Relaxed structures: Fm-3m MgSe(100) on Fm-3m LaN(100)

5 cells of MgSe(100) on 5 of LaN(100), with [03-1] along [01-3]; the film is strained by −2.9% and −2.9% in the plane and +1.9% along its normal. The learned potential PET-MAD placed the film on the substrate, for up to three pairs of terminations. DFT then relaxed up to 6 Å on each side of the interface, with the rest of the substrate held and the rest of the film rigid, and the same atoms of each slab alone.

The interface (45 La, 35 Mg, 45 N and 35 Se atoms), relaxed in r2SCAN+rVV10:
160
Lattice="3.7406 7.4812 0 -7.4812 3.7406 0 0 0 56" pbc="T T F"
N -1.877 1.858 7.649
La -7.479 3.743 7.555
La -3.738 3.743 7.555
La 0.002 3.743 7.555
N -5.617 5.598 7.649
N -1.877 5.598 7.649
N 1.864 5.598 7.649
La -3.738 7.483 7.555
La 0.002 7.484 7.555
N -1.877 9.339 7.649
N -0.004 0.003 10
N -3.744 3.743 10
N -0.004 3.743 10
N -3.744 7.484 10
N -0.004 7.484 10
La -1.868 1.871 10.082
La -5.608 5.611 10.082
La -1.868 5.611 10.082
La 1.873 5.611 10.082
La -1.868 9.352 10.082
La 0 0 12.676
N -1.87 1.87 12.676
La -3.741 3.741 12.676
La 0 3.741 12.676
N -5.611 5.611 12.676
N -1.87 5.611 12.676
N 1.87 5.611 12.676
La -3.741 7.481 12.676
La 0 7.481 12.676
N -1.87 9.351 12.676
N 0 0 15.321
La -1.87 1.87 15.321
N -3.741 3.741 15.321
N 0 3.741 15.321
La -5.611 5.611 15.321
La -1.87 5.611 15.321
La 1.87 5.611 15.321
N -3.741 7.481 15.321
N 0 7.481 15.321
La -1.87 9.351 15.321
La 0 0 17.966
N -1.87 1.87 17.966
La -3.741 3.741 17.966
La 0 3.741 17.966
N -5.611 5.611 17.966
N -1.87 5.611 17.966
N 1.87 5.611 17.966
La -3.741 7.481 17.966
La 0 7.481 17.966
N -1.87 9.351 17.966
N 0 0 20.611
La -1.87 1.87 20.611
N -3.741 3.741 20.611
N 0 3.741 20.611
La -5.611 5.611 20.611
La -1.87 5.611 20.611
La 1.87 5.611 20.611
N -3.741 7.481 20.611
N 0 7.481 20.611
La -1.87 9.351 20.611
La 0 0 23.256
N -1.87 1.87 23.256
La -3.741 3.741 23.256
La 0 3.741 23.256
N -5.611 5.611 23.256
N -1.87 5.611 23.256
N 1.87 5.611 23.256
La -3.741 7.481 23.256
La 0 7.481 23.256
N -1.87 9.351 23.256
N -0.001 0.011 25.885
La -1.821 1.878 25.925
La -5.582 5.596 25.933
La 1.887 5.629 25.904
La -1.855 9.347 25.919
N -0.033 3.791 26.026
La -1.859 5.605 25.974
N -0.035 7.429 26.043
N -3.696 3.777 26.056
N -3.687 7.451 26.068
N -2.067 1.785 28.292
N -5.85 5.635 28.292
N 1.845 5.554 28.283
N -1.983 9.471 28.29
La -3.721 3.635 28.525
La 0.121 3.749 28.519
La -7.428 3.767 28.52
La 0.095 7.47 28.505
La -3.722 7.57 28.514
N -1.989 5.63 28.747
Mg -1.959 5.641 30.823
Se -4.58 6.031 31.74
Se -1.611 8.265 31.738
Se -2.337 3.066 31.761
Se 0.621 5.305 31.753
Se 3.629 7.532 31.794
Mg 0.303 2.667 32.099
Mg -4.973 3.39 32.089
Mg 1.013 7.949 32.096
Mg -4.256 8.654 32.087
Mg -2.331 3.115 34.576
Mg 0.575 5.311 34.572
Mg -4.526 6.021 34.558
Mg -1.622 8.216 34.557
Mg -0.106 0.053 34.671
Se 0.301 2.664 34.689
Se -4.978 3.389 34.683
Se 1.025 7.942 34.689
Se -4.252 8.666 34.684
Se -1.976 5.666 34.758
Se -0.105 0.055 37.449
Mg 0.269 2.673 37.449
Se -2.35 3.047 37.449
Mg -4.968 3.421 37.449
Se 0.643 5.292 37.449
Mg -1.976 5.666 37.449
Se -4.594 6.04 37.449
Mg 1.017 7.91 37.449
Se -1.602 8.284 37.449
Mg -4.22 8.658 37.449
Mg -0.105 0.055 40.228
Se 0.269 2.673 40.228
Mg -2.35 3.047 40.228
Se -4.968 3.421 40.228
Mg 0.643 5.292 40.228
Se -1.976 5.666 40.228
Mg -4.594 6.04 40.228
Se 1.017 7.91 40.228
Mg -1.602 8.284 40.228
Se -4.22 8.658 40.228
Se -0.105 0.055 43.006
Mg 0.269 2.673 43.006
Se -2.35 3.047 43.006
Mg -4.968 3.421 43.006
Se 0.643 5.292 43.006
Mg -1.976 5.666 43.006
Se -4.594 6.04 43.006
Mg 1.017 7.91 43.006
Se -1.602 8.284 43.006
Mg -4.22 8.658 43.006
Se 0.267 2.67 45.741
Se -4.97 3.418 45.741
Se -1.977 5.663 45.741
Se 1.015 7.907 45.741
Se -4.221 8.655 45.741
Mg -0.106 0.053 45.865
Mg -2.351 3.046 45.865
Mg 0.642 5.29 45.865
Mg -4.595 6.038 45.865
Mg -1.602 8.283 45.865
Mg 0.267 2.671 48.397
Mg -4.97 3.419 48.397
Mg -1.977 5.663 48.397
Mg 1.015 7.908 48.397
Mg -4.222 8.656 48.397
Se -2.351 3.044 48.64
Se 0.642 5.288 48.64
Se -4.595 6.036 48.64
Se 3.634 7.532 48.64
Se -1.603 8.28 48.64

The strained slab of Fm-3m MgSe(100) alone (35 Mg and 35 Se atoms), relaxed in r2SCAN+rVV10:
70
Lattice="3.7406 7.4812 0 -7.4812 3.7406 0 0 0 30.24" pbc="T T F"
Se -0.089 0.057 6.686
Se -2.333 3.049 6.686
Se 0.659 5.293 6.686
Se -4.578 6.042 6.686
Se -1.585 8.286 6.686
Mg 0.285 2.675 6.947
Mg -4.952 3.423 6.947
Mg -1.96 5.667 6.947
Mg 1.033 7.912 6.947
Mg -4.204 8.66 6.947
Mg -0.089 0.057 9.485
Mg -2.334 3.049 9.485
Mg 0.659 5.294 9.485
Mg -4.578 6.042 9.485
Mg -1.586 8.286 9.485
Se 0.285 2.675 9.592
Se -4.952 3.423 9.592
Se -1.96 5.668 9.592
Se 1.033 7.912 9.592
Se -4.204 8.66 9.592
Se -0.089 0.058 12.341
Mg 0.285 2.676 12.341
Se -2.334 3.05 12.341
Mg -4.952 3.424 12.341
Se 0.659 5.294 12.341
Mg -1.96 5.669 12.341
Se -4.578 6.043 12.341
Mg 1.033 7.913 12.341
Se -1.586 8.287 12.341
Mg -4.204 8.661 12.341
Mg -0.089 0.058 15.12
Se 0.285 2.676 15.12
Mg -2.334 3.05 15.12
Se -4.952 3.424 15.12
Mg 0.659 5.294 15.12
Se -1.96 5.669 15.12
Mg -4.578 6.043 15.12
Se 1.033 7.913 15.12
Mg -1.586 8.287 15.12
Se -4.204 8.661 15.12
Se -0.089 0.058 17.898
Mg 0.285 2.676 17.898
Se -2.334 3.05 17.898
Mg -4.952 3.424 17.898
Se 0.659 5.294 17.898
Mg -1.96 5.669 17.898
Se -4.578 6.043 17.898
Mg 1.033 7.913 17.898
Se -1.586 8.287 17.898
Mg -4.204 8.661 17.898
Se 0.283 2.673 20.633
Se -4.954 3.421 20.633
Se -1.961 5.665 20.633
Se 1.031 7.91 20.633
Se -4.205 8.658 20.633
Mg -0.09 0.056 20.757
Mg -2.334 3.049 20.757
Mg 0.658 5.293 20.757
Mg -4.579 6.041 20.757
Mg -1.586 8.285 20.757
Mg 0.283 2.674 23.289
Mg -4.954 3.422 23.289
Mg -1.961 5.666 23.289
Mg 1.031 7.911 23.289
Mg -4.206 8.659 23.289
Se -0.09 0.054 23.532
Se -2.335 3.046 23.532
Se 0.658 5.291 23.532
Se -4.579 6.039 23.532
Se -1.587 8.283 23.532
